Relaxed surfaces of Li2BNi2 (P4/mbm)

Miller indices refer to the conventional cell with roughly a = 5.1 Å, c = 4.4 Å. A slab's termination, or an adsorbate's site, needn't be the most stable one. Unless it was free, the lattice is the bulk crystal's, which may come from another functional.

A (001) slab (6 B, 12 Li and 12 Ni atoms), relaxed in r2SCAN with the first 10 atoms held:
30
Lattice="5.1055 0 0 0 5.1055 0 0 0 24.547" pbc="T T F"
Li 1.662 0.89 11.225
Li 4.215 1.662 11.225
Li 0.89 3.443 11.225
Li 3.443 4.215 11.225
B 0 0 13.322
Ni 3.366 0.813 13.322
Ni 0.813 1.739 13.322
B 2.553 2.553 13.322
Ni 4.292 3.366 13.322
Ni 1.739 4.292 13.322
Li 1.638 0.915 7.121
Li 4.191 1.638 7.121
Li 0.915 3.467 7.121
Li 3.467 4.191 7.121
B 0 0 9.053
Ni 3.361 0.808 9.113
Ni 0.808 1.745 9.113
B 2.553 2.553 9.053
Ni 4.297 3.361 9.113
Ni 1.745 4.297 9.113
Li 1.679 0.874 15.457
Li 4.231 1.679 15.457
Li 0.874 3.427 15.457
Li 3.427 4.231 15.457
B 0 0 17.322
B 2.553 2.553 17.322
Ni 3.378 0.825 17.474
Ni 0.825 1.727 17.474
Ni 4.28 3.378 17.474
Ni 1.727 4.28 17.474
